Relaxed crystal structures

Lu3Mg2CrS8 (R-3m), relaxed in r2SCAN:
{"group": "R-3m", "cell": {"a": 7.644, "c": 18.498}, "sites": [["Lu", "9d", 0.5, 0, 0.5], ["Mg", "6c", 0, 0, 0.3744], ["Cr", "3a", 0, 0, 0], ["S", "6c", 0, 0, 0.2442], ["S", "18h", 0.1531, 0.8469, 0.079]]}

Mg2Co3AlS8 (R-3m), relaxed in r2SCAN:
{"group": "R-3m", "cell": {"a": 6.981, "c": 17.064}, "sites": [["Mg", "6c", 0, 0, 0.3759], ["Al", "3a", 0, 0, 0], ["Co", "9d", 0.5, 0, 0.5], ["S", "6c", 0, 0, 0.2325], ["S", "18h", 0.1483, 0.8517, 0.0922]]}
